Relaxed crystal structures

BaCa8Ga9Ta3Si6O42 (C2), relaxed in r2SCANh:
{"group": "C2", "cell": {"a": 14.227, "b": 8.083, "c": 14.967, "beta": 90.04}, "sites": [["Ba", "2a", 0, 0.4473, 0], ["Ca", "4c", 0.0124, 0.4238, 0.3368], ["Ca", "4c", 0.2135, 0.8, -0.0034], ["Ca", "4c", 0.2126, 0.8013, 0.3334], ["Ca", "4c", 0.2102, 0.7855, 0.6667], ["Ga", "2b", 0, 0.744, 0.5], ["Ga", "4c", -0.0012, 0.7507, 0.1688], ["Ga", "4c", 0.1266, 0.1283, 0.169], ["Ga", "4c", 0.1305, 0.1262, 0.4995], ["Ga", "4c", 0.1286, 0.1329, 0.8313], ["Ta", "2a", 0, 0.9967, 0], ["Ta", "4c", -0.002, 0.0016, 0.335], ["Si", "4c", 0.1701, 0.5004, 0.1846], ["Si", "4c", 0.1646, 0.4988, 0.5173], ["Si", "4c", 0.1763, 0.5075, 0.8464], ["O", "4c", 0.1788, 0.4942, 0.0787], ["O", "4c", 0.1628, 0.4984, 0.4108], ["O", "4c", 0.1849, 0.5076, 0.7404], ["O", "4c", 0.8891, 0.9801, 0.0801], ["O", "4c", 0.8878, 0.9721, 0.4132], ["O", "4c", 0.8939, 0.9686, 0.747], ["O", "4c", 0.0667, 0.829, 0.0739], ["O", "4c", 0.0688, 0.8451, 0.4122], ["O", "4c", 0.0702, 0.8446, 0.7417], ["O", "4c", 0.0418, 0.1718, 0.0817], ["O", "4c", 0.0458, 0.1811, 0.4126], ["O", "4c", 0.0445, 0.1861, 0.742], ["O", "4c", 0.1617, 0.3163, 0.2318], ["O", "4c", 0.1613, 0.3145, 0.5628], ["O", "4c", 0.1617, 0.324, 0.8915], ["O", "4c", 0.2615, 0.5868, 0.2329], ["O", "4c", 0.2593, 0.5823, 0.5614], ["O", "4c", 0.2695, 0.5778, 0.8989], ["O", "4c", 0.0764, 0.5953, 0.2234], ["O", "4c", 0.0762, 0.5984, 0.5634], ["O", "4c", 0.0934, 0.6249, 0.8861]]}

RbCa8Ga9Ta2WSi6O42 (C2), relaxed in r2SCANh:
{"group": "C2", "cell": {"a": 14.299, "b": 8.075, "c": 14.897, "beta": 89.96}, "sites": [["Rb", "2a", 0, 0.452, 0], ["Ca", "4c", 0.0152, 0.4238, 0.3356], ["Ca", "4c", 0.2117, 0.7944, -0.0026], ["Ca", "4c", 0.2126, 0.8026, 0.3338], ["Ca", "4c", 0.2093, 0.7864, 0.6683], ["Ga", "2b", 0, 0.7419, 0.5], ["Ga", "4c", -0.0033, 0.7456, 0.1659], ["Ga", "4c", 0.1277, 0.1275, 0.17], ["Ga", "4c", 0.1311, 0.1261, 0.4992], ["Ga", "4c", 0.1303, 0.1346, 0.83], ["W", "2a", 0, 1.0039, 0], ["Ta", "4c", -0.0016, 0.0006, 0.3347], ["Si", "4c", 0.1722, 0.5021, 0.1835], ["Si", "4c", 0.1642, 0.4989, 0.5178], ["Si", "4c", 0.1778, 0.5078, 0.8478], ["O", "4c", 0.1885, 0.5011, 0.0786], ["O", "4c", 0.162, 0.4991, 0.4108], ["O", "4c", 0.1866, 0.5096, 0.741], ["O", "4c", 0.8931, 0.9865, 0.0776], ["O", "4c", 0.8882, 0.9724, 0.4128], ["O", "4c", 0.8931, 0.9682, 0.7464], ["O", "4c", 0.0627, 0.8342, 0.0711], ["O", "4c", 0.0684, 0.8441, 0.4121], ["O", "4c", 0.069, 0.8455, 0.7434], ["O", "4c", 0.0446, 0.1641, 0.0789], ["O", "4c", 0.0466, 0.1808, 0.4122], ["O", "4c", 0.0424, 0.1859, 0.744], ["O", "4c", 0.1606, 0.3177, 0.2307], ["O", "4c", 0.1616, 0.3141, 0.563], ["O", "4c", 0.1648, 0.3223, 0.8904], ["O", "4c", 0.2628, 0.5825, 0.2365], ["O", "4c", 0.2587, 0.5826, 0.5616], ["O", "4c", 0.2719, 0.5745, 0.9001], ["O", "4c", 0.078, 0.5976, 0.2206], ["O", "4c", 0.0759, 0.5974, 0.5644], ["O", "4c", 0.0993, 0.6326, 0.8873]]}

RbCa8Ga9Ta2WSi6O42 (C2), relaxed in PBEsol:
{"group": "C2", "cell": {"a": 14.304, "b": 8.072, "c": 14.907, "beta": 89.89}, "sites": [["Rb", "2a", 0, 0.4519, 0], ["Ca", "4c", 0.0179, 0.4227, 0.3363], ["Ca", "4c", 0.2119, 0.7965, -0.003], ["Ca", "4c", 0.2128, 0.8052, 0.3332], ["Ca", "4c", 0.2095, 0.7854, 0.6684], ["Ga", "2b", 0, 0.742, 0.5], ["Ga", "4c", -0.0031, 0.7472, 0.166], ["Ga", "4c", 0.1272, 0.1274, 0.1702], ["Ga", "4c", 0.131, 0.1241, 0.4993], ["Ga", "4c", 0.13, 0.1348, 0.8295], ["W", "2a", 0, 0.0041, 0], ["Ta", "4c", -0.002, 0.0001, 0.3348], ["Si", "4c", 0.1722, 0.5021, 0.1838], ["Si", "4c", 0.1637, 0.4971, 0.5183], ["Si", "4c", 0.1786, 0.5091, 0.8481], ["O", "4c", 0.1887, 0.4996, 0.0783], ["O", "4c", 0.1617, 0.4966, 0.4106], ["O", "4c", 0.1892, 0.5119, 0.7407], ["O", "4c", 0.8925, 0.9854, 0.0776], ["O", "4c", 0.888, 0.9678, 0.4131], ["O", "4c", 0.894, 0.9643, 0.7473], ["O", "4c", 0.0641, 0.8344, 0.0707], ["O", "4c", 0.0697, 0.8441, 0.4117], ["O", "4c", 0.0711, 0.8468, 0.7437], ["O", "4c", 0.0433, 0.1663, 0.0794], ["O", "4c", 0.0458, 0.181, 0.4125], ["O", "4c", 0.0416, 0.1879, 0.7432], ["O", "4c", 0.1606, 0.317, 0.2328], ["O", "4c", 0.1622, 0.3115, 0.5647], ["O", "4c", 0.1657, 0.3222, 0.8912], ["O", "4c", 0.2627, 0.5842, 0.2381], ["O", "4c", 0.2586, 0.5822, 0.5629], ["O", "4c", 0.2726, 0.5763, 0.9022], ["O", "4c", 0.077, 0.5968, 0.2217], ["O", "4c", 0.0747, 0.5953, 0.5658], ["O", "4c", 0.0993, 0.6339, 0.8886]]}

CsCa8Ga8GeTa3Si6O42 (P1), relaxed in r2SCANh:
{"group": "P1", "cell": {"a": 8.114, "b": 8.244, "c": 14.959, "alpha": 90.27, "beta": 89.92, "gamma": 119.62}, "sites": [["Cs", "1a", 0.4589, 0.0053, -0.0038], ["Ca", "1a", 0.4082, 0.9683, 0.3382], ["Ca", "1a", 0.4389, 0.0333, 0.6644], ["Ca", "1a", 0.5826, 0.5788, 0.9943], ["Ca", "1a", 0.0246, 0.4315, 0.0005], ["Ca", "1a", 0.5967, 0.5692, 0.3355], ["Ca", "1a", 0.0086, 0.4219, 0.6662], ["Ca", "1a", 0.5759, 0.5863, 0.6683], ["Ca", "1a", 1.0052, 0.4233, 0.3335], ["Ge", "1a", 0.7503, 0.0056, 0.1685], ["Ga", "1a", 0.7421, -0.0018, 0.4999], ["Ga", "1a", 0.7444, 0.9984, 0.8335], ["Ga", "1a", 0.0098, 0.7479, 0.1694], ["Ga", "1a", 0.2563, 0.2586, 0.8274], ["Ga", "1a", 0.9937, 0.7328, 0.5018], ["Ga", "1a", 0.2577, 0.2615, 0.5006], ["Ga", "1a", 0.0017, 0.7417, 0.8309], ["Ga", "1a", 0.2679, 0.2607, 0.1695], ["Ta", "1a", 0.0092, 0.0082, -0.002], ["Ta", "1a", 0.0067, -0.0035, 0.3371], ["Ta", "1a", -0.0002, 0.9979, 0.6648], ["Si", "1a", 0.3363, 0.6558, 0.1845], ["Si", "1a", 0.6729, 0.3492, 0.8148], ["Si", "1a", 0.334, 0.6712, 0.5177], ["Si", "1a", 0.6641, 0.3242, 0.4822], ["Si", "1a", 0.3289, 0.6435, 0.8435], ["Si", "1a", 0.6928, 0.3596, 0.1579], ["O", "1a", 0.3225, 0.6253, 0.0801], ["O", "1a", 0.6848, 0.3862, 0.9189], ["O", "1a", 0.3316, 0.6759, 0.4109], ["O", "1a", 0.6645, 0.3195, 0.5887], ["O", "1a", 0.3193, 0.6222, 0.7374], ["O", "1a", 0.7057, 0.3779, 0.2639], ["O", "1a", 0.0941, 0.2241, 0.0826], ["O", "1a", 0.875, 0.7851, 0.9217], ["O", "1a", 0.0877, 0.2221, 0.4105], ["O", "1a", 0.8591, 0.776, 0.5864], ["O", "1a", 0.0768, 0.2159, 0.7438], ["O", "1a", 0.8693, 0.783, 0.2553], ["O", "1a", 0.7648, 0.8767, 0.0805], ["O", "1a", 0.8902, 0.1309, 0.9291], ["O", "1a", 0.776, 0.8623, 0.4117], ["O", "1a", 0.9172, 0.138, 0.5849], ["O", "1a", 0.7749, 0.8703, 0.7397], ["O", "1a", 0.9046, 0.1251, 0.2567], ["O", "1a", 0.1221, 0.9178, 0.0834], ["O", "1a", 0.2117, 0.0954, 0.9164], ["O", "1a", 0.1317, 0.9002, 0.4135], ["O", "1a", 0.2276, 0.0921, 0.5864], ["O", "1a", 0.1391, 0.9135, 0.7423], ["O", "1a", 0.2322, 0.0917, 0.2594], ["O", "1a", 0.1703, 0.687, 0.232], ["O", "1a", 0.4782, 0.3245, 0.766], ["O", "1a", 0.1513, 0.6725, 0.5637], ["O", "1a", 0.4763, 0.3174, 0.4377], ["O", "1a", 0.1595, 0.6727, 0.8864], ["O", "1a", 0.4989, 0.3396, 0.1149], ["O", "1a", 0.3261, 0.4774, 0.238], ["O", "1a", 0.8448, 0.529, 0.7623], ["O", "1a", 0.3291, 0.4844, 0.5587], ["O", "1a", 0.8416, 0.5146, 0.4394], ["O", "1a", 0.2977, 0.4574, 0.8981], ["O", "1a", 0.8614, 0.5356, 0.1041], ["O", "1a", 0.5298, 0.8488, 0.2216], ["O", "1a", 0.6742, 0.1597, 0.7796], ["O", "1a", 0.5202, 0.8495, 0.5632], ["O", "1a", 0.6749, 0.1491, 0.4349], ["O", "1a", 0.5358, 0.7948, 0.8806], ["O", "1a", 0.7257, 0.1887, 0.124]]}

CsCa8Ga9Ta2Si6TeO42 (C2), relaxed in r2SCANh:
{"group": "C2", "cell": {"a": 14.357, "b": 8.087, "c": 14.927, "beta": 90}, "sites": [["Cs", "2a", 0, 0.4613, 0], ["Ca", "4c", 0.0173, 0.4238, 0.3358], ["Ca", "4c", 0.2147, 0.7933, -0.003], ["Ca", "4c", 0.2119, 0.8025, 0.3337], ["Ca", "4c", 0.2107, 0.7892, 0.6684], ["Ga", "2b", 0, 0.7411, 0.5], ["Ga", "4c", -0.0059, 0.7466, 0.1684], ["Ga", "4c", 0.1255, 0.1246, 0.1695], ["Ga", "4c", 0.1323, 0.1277, 0.4993], ["Ga", "4c", 0.1286, 0.135, 0.8305], ["Te", "2a", 0, 0.9969, 0], ["Ta", "4c", -0.0018, 0.0019, 0.3362], ["Si", "4c", 0.1731, 0.5026, 0.1827], ["Si", "4c", 0.164, 0.4996, 0.518], ["Si", "4c", 0.1814, 0.5085, 0.8453], ["O", "4c", 0.1918, 0.504, 0.0783], ["O", "4c", 0.1619, 0.499, 0.4109], ["O", "4c", 0.1916, 0.51, 0.739], ["O", "4c", 0.8921, 0.9847, 0.0764], ["O", "4c", 0.8881, 0.9739, 0.4136], ["O", "4c", 0.8947, 0.968, 0.7455], ["O", "4c", 0.0609, 0.8318, 0.0723], ["O", "4c", 0.068, 0.8441, 0.4126], ["O", "4c", 0.0694, 0.8457, 0.7406], ["O", "4c", 0.0422, 0.1624, 0.0797], ["O", "4c", 0.0475, 0.1817, 0.4126], ["O", "4c", 0.043, 0.1864, 0.7426], ["O", "4c", 0.1592, 0.3176, 0.2284], ["O", "4c", 0.163, 0.315, 0.563], ["O", "4c", 0.1658, 0.3238, 0.8879], ["O", "4c", 0.264, 0.5803, 0.2361], ["O", "4c", 0.2578, 0.5856, 0.561], ["O", "4c", 0.2744, 0.5704, 0.9001], ["O", "4c", 0.0786, 0.5989, 0.2186], ["O", "4c", 0.0752, 0.5957, 0.5641], ["O", "4c", 0.1054, 0.6398, 0.882]]}

CsCa8Ga9Ta2WSi6O42 (C2), relaxed in r2SCANh:
{"group": "C2", "cell": {"a": 14.379, "b": 8.089, "c": 14.91, "beta": 90.05}, "sites": [["Cs", "2a", 0, 0.4574, 0], ["Ca", "4c", 0.017, 0.4236, 0.3359], ["Ca", "4c", 0.2117, 0.7962, -0.0032], ["Ca", "4c", 0.2116, 0.8033, 0.3345], ["Ca", "4c", 0.2089, 0.787, 0.6683], ["Ga", "2b", 0, 0.7412, 0.5], ["Ga", "4c", -0.0038, 0.746, 0.1671], ["Ga", "4c", 0.1275, 0.1266, 0.1711], ["Ga", "4c", 0.132, 0.1272, 0.4992], ["Ga", "4c", 0.1311, 0.1345, 0.8295], ["W", "2a", 0, 1.0005, 0], ["Ta", "4c", -0.002, 0.0015, 0.3355], ["Si", "4c", 0.173, 0.502, 0.1841], ["Si", "4c", 0.1639, 0.4997, 0.518], ["Si", "4c", 0.1807, 0.5091, 0.8457], ["O", "4c", 0.1921, 0.5012, 0.0797], ["O", "4c", 0.1611, 0.5004, 0.411], ["O", "4c", 0.1912, 0.5106, 0.7392], ["O", "4c", 0.8935, 0.9878, 0.0777], ["O", "4c", 0.8882, 0.9743, 0.413], ["O", "4c", 0.8945, 0.9677, 0.746], ["O", "4c", 0.0616, 0.8293, 0.0708], ["O", "4c", 0.0678, 0.8447, 0.4127], ["O", "4c", 0.0684, 0.8447, 0.7417], ["O", "4c", 0.0452, 0.1579, 0.0795], ["O", "4c", 0.0475, 0.1812, 0.4122], ["O", "4c", 0.043, 0.1858, 0.7437], ["O", "4c", 0.1605, 0.3176, 0.2309], ["O", "4c", 0.1624, 0.315, 0.5628], ["O", "4c", 0.1663, 0.3238, 0.888], ["O", "4c", 0.2629, 0.5819, 0.2379], ["O", "4c", 0.2581, 0.5844, 0.5609], ["O", "4c", 0.2737, 0.5727, 0.9001], ["O", "4c", 0.0782, 0.5965, 0.2194], ["O", "4c", 0.0756, 0.5969, 0.5645], ["O", "4c", 0.1043, 0.6392, 0.8825]]}

CsCa8Ga9Ta2Si6TeO42 (C2), relaxed in PBEsol:
{"group": "C2", "cell": {"a": 14.353, "b": 8.084, "c": 14.95, "beta": 89.92}, "sites": [["Cs", "2a", 0, 0.4638, 0], ["Ca", "4c", 0.0198, 0.4228, 0.3366], ["Ca", "4c", 0.2153, 0.7947, -0.0033], ["Ca", "4c", 0.2121, 0.8049, 0.3331], ["Ca", "4c", 0.2113, 0.789, 0.6684], ["Ga", "2b", 0, 0.7411, 0.5], ["Ga", "4c", -0.0063, 0.7484, 0.1686], ["Ga", "4c", 0.1248, 0.1243, 0.1699], ["Ga", "4c", 0.1322, 0.1259, 0.4994], ["Ga", "4c", 0.1277, 0.1363, 0.8301], ["Te", "2a", 0, 0.9981, 0], ["Ta", "4c", -0.0022, 0.0014, 0.3365], ["Si", "4c", 0.1729, 0.5029, 0.1828], ["Si", "4c", 0.1638, 0.4978, 0.5185], ["Si", "4c", 0.1824, 0.5101, 0.8458], ["O", "4c", 0.1914, 0.5025, 0.0777], ["O", "4c", 0.162, 0.4961, 0.4108], ["O", "4c", 0.1942, 0.5125, 0.7391], ["O", "4c", 0.8904, 0.9835, 0.0765], ["O", "4c", 0.8877, 0.9692, 0.4141], ["O", "4c", 0.8956, 0.9645, 0.746], ["O", "4c", 0.0627, 0.832, 0.0726], ["O", "4c", 0.0693, 0.8438, 0.4122], ["O", "4c", 0.0718, 0.8473, 0.7406], ["O", "4c", 0.0394, 0.1671, 0.0815], ["O", "4c", 0.0466, 0.182, 0.4131], ["O", "4c", 0.0424, 0.1887, 0.7413], ["O", "4c", 0.1593, 0.3171, 0.2303], ["O", "4c", 0.1638, 0.3125, 0.5647], ["O", "4c", 0.1664, 0.3243, 0.889], ["O", "4c", 0.2637, 0.5827, 0.2371], ["O", "4c", 0.2577, 0.5855, 0.5624], ["O", "4c", 0.2756, 0.572, 0.9023], ["O", "4c", 0.0773, 0.598, 0.2195], ["O", "4c", 0.074, 0.5934, 0.5654], ["O", "4c", 0.1061, 0.6423, 0.8835]]}

FrCa8Ga9Ta2Si6TeO42 (C2), relaxed in r2SCANh:
{"group": "C2", "cell": {"a": 14.387, "b": 8.1, "c": 14.931, "beta": 90.02}, "sites": [["Fr", "2a", 0, 0.462, 0], ["Ca", "4c", 0.0182, 0.4235, 0.336], ["Ca", "4c", 0.2146, 0.7936, -0.0032], ["Ca", "4c", 0.2115, 0.8027, 0.334], ["Ca", "4c", 0.2105, 0.7898, 0.6684], ["Ga", "2b", 0, 0.7407, 0.5], ["Ga", "4c", -0.006, 0.7466, 0.169], ["Ga", "4c", 0.1254, 0.1243, 0.17], ["Ga", "4c", 0.1327, 0.1284, 0.4994], ["Ga", "4c", 0.1288, 0.1346, 0.8302], ["Te", "2a", 0, 0.9955, 0], ["Ta", "4c", -0.0019, 0.0023, 0.3366], ["Si", "4c", 0.1735, 0.5028, 0.1831], ["Si", "4c", 0.1639, 0.4999, 0.5181], ["Si", "4c", 0.1825, 0.5089, 0.8442], ["O", "4c", 0.1934, 0.5048, 0.0789], ["O", "4c", 0.1616, 0.4993, 0.4111], ["O", "4c", 0.1934, 0.5105, 0.7381], ["O", "4c", 0.8921, 0.9849, 0.0762], ["O", "4c", 0.888, 0.9749, 0.4137], ["O", "4c", 0.8951, 0.9681, 0.7452], ["O", "4c", 0.0605, 0.8308, 0.0725], ["O", "4c", 0.0677, 0.8443, 0.4128], ["O", "4c", 0.0691, 0.8457, 0.7399], ["O", "4c", 0.042, 0.1597, 0.0802], ["O", "4c", 0.0479, 0.1818, 0.4128], ["O", "4c", 0.0431, 0.1862, 0.7425], ["O", "4c", 0.1589, 0.3178, 0.2284], ["O", "4c", 0.1633, 0.3156, 0.563], ["O", "4c", 0.1669, 0.3241, 0.8865], ["O", "4c", 0.2642, 0.5794, 0.2369], ["O", "4c", 0.2575, 0.5866, 0.5606], ["O", "4c", 0.2749, 0.5703, 0.8999], ["O", "4c", 0.0792, 0.5993, 0.2186], ["O", "4c", 0.0751, 0.5955, 0.5642], ["O", "4c", 0.107, 0.6417, 0.8798]]}

FrGaSiO4 (Pna21), relaxed in r2SCANh:
{"group": "Pna2_1", "cell": {"a": 9.454, "b": 9.375, "c": 5.442}, "sites": [["Fr", "4a", 0.4987, 0.1947, 0.51], ["Ga", "4a", 0.1749, 0.0863, 0.0021], ["Si", "4a", 0.3153, 0.412, 0.0012], ["O", "4a", 0.9846, 0.1053, 0.9952], ["O", "4a", 0.2368, 0.0318, 0.3042], ["O", "4a", 0.2388, 0.9594, 0.773], ["O", "4a", 0.2445, 0.2613, 0.9259]]}

FrTaTeO6 (Imma), relaxed in r2SCANh:
{"group": "Imma", "cell": {"a": 7.357, "b": 7.229, "c": 10.321}, "sites": [["Fr", "4e", 0, 0.25, 0.6217], ["Te", "4a", 0, 0, 0], ["Ta", "4c", 0.25, 0.25, 0.25], ["O", "4e", 0, 0.25, 0.9319], ["O", "4e", 0, 0.25, 0.3124], ["O", "16j", 0.1841, 0.0568, 0.122]]}

CsCa8Ga9Ta2Si6TeO42 (P1), relaxed in r2SCANh:
{"group": "P1", "cell": {"a": 8.095, "b": 8.245, "c": 14.95, "alpha": 89.89, "beta": 90.08, "gamma": 119.48}, "sites": [["Cs", "1a", 0.4599, 0.0018, -0.0002], ["Ca", "1a", 0.4101, 0.9618, 0.335], ["Ca", "1a", 0.4403, 0.032, 0.6654], ["Ca", "1a", 0.5854, 0.5765, 0.9954], ["Ca", "1a", 0.0093, 0.4242, 0.002], ["Ca", "1a", 0.5824, 0.5709, 0.3326], ["Ca", "1a", 0.0134, 0.4243, 0.667], ["Ca", "1a", 0.577, 0.5847, 0.6699], ["Ca", "1a", 0.9947, 0.4216, 0.3306], ["Ga", "1a", 0.7468, -0.0016, 0.1656], ["Ga", "1a", 0.7454, 0.0051, 0.5013], ["Ga", "1a", 0.743, 0.9959, 0.8335], ["Ga", "1a", 0.0077, 0.7497, 0.1686], ["Ga", "1a", 0.2564, 0.2535, 0.8303], ["Ga", "1a", 0.9915, 0.7353, 0.5013], ["Ga", "1a", 0.26, 0.261, 0.5025], ["Ga", "1a", 0.0031, 0.7398, 0.8313], ["Ga", "1a", 0.2565, 0.2582, 0.1673], ["Ta", "1a", -0.0007, 0.0002, -0.0011], ["Te", "1a", 0.0029, 0.0016, 0.3357], ["Ta", "1a", 0.0015, 0.9979, 0.6659], ["Si", "1a", 0.3277, 0.6513, 0.1856], ["Si", "1a", 0.6757, 0.3475, 0.8149], ["Si", "1a", 0.336, 0.6726, 0.5176], ["Si", "1a", 0.6642, 0.3274, 0.482], ["Si", "1a", 0.3284, 0.6399, 0.8443], ["Si", "1a", 0.6872, 0.3606, 0.1584], ["O", "1a", 0.3076, 0.6193, 0.0815], ["O", "1a", 0.6917, 0.382, 0.9192], ["O", "1a", 0.338, 0.6777, 0.4107], ["O", "1a", 0.6628, 0.3192, 0.5884], ["O", "1a", 0.3197, 0.6215, 0.7377], ["O", "1a", 0.7, 0.385, 0.2646], ["O", "1a", 0.0831, 0.2192, 0.0811], ["O", "1a", 0.8726, 0.7799, 0.9202], ["O", "1a", 0.0892, 0.2173, 0.4104], ["O", "1a", 0.8568, 0.7791, 0.5849], ["O", "1a", 0.0826, 0.2153, 0.7429], ["O", "1a", 0.8758, 0.7879, 0.2605], ["O", "1a", 0.7617, 0.8629, 0.0743], ["O", "1a", 0.8921, 0.1306, 0.927], ["O", "1a", 0.7809, 0.8722, 0.4097], ["O", "1a", 0.9232, 0.1433, 0.5842], ["O", "1a", 0.775, 0.8708, 0.7388], ["O", "1a", 0.9054, 0.1234, 0.2627], ["O", "1a", 0.1288, 0.9281, 0.0874], ["O", "1a", 0.2063, 0.0832, 0.916], ["O", "1a", 0.1263, 0.9031, 0.4101], ["O", "1a", 0.2283, 0.0875, 0.5855], ["O", "1a", 0.1386, 0.9083, 0.7407], ["O", "1a", 0.2259, 0.0938, 0.263], ["O", "1a", 0.1622, 0.685, 0.2336], ["O", "1a", 0.4786, 0.3213, 0.7676], ["O", "1a", 0.1546, 0.679, 0.5618], ["O", "1a", 0.4782, 0.3261, 0.438], ["O", "1a", 0.1569, 0.6659, 0.8869], ["O", "1a", 0.4891, 0.3347, 0.1163], ["O", "1a", 0.3079, 0.4669, 0.239], ["O", "1a", 0.8445, 0.529, 0.7615], ["O", "1a", 0.3246, 0.4829, 0.5594], ["O", "1a", 0.8444, 0.5163, 0.4399], ["O", "1a", 0.3021, 0.455, 0.8984], ["O", "1a", 0.8488, 0.5438, 0.1041], ["O", "1a", 0.522, 0.8327, 0.2245], ["O", "1a", 0.679, 0.1605, 0.7778], ["O", "1a", 0.5238, 0.849, 0.5626], ["O", "1a", 0.6736, 0.1517, 0.4345], ["O", "1a", 0.5341, 0.7947, 0.8805], ["O", "1a", 0.7327, 0.2003, 0.1263]]}
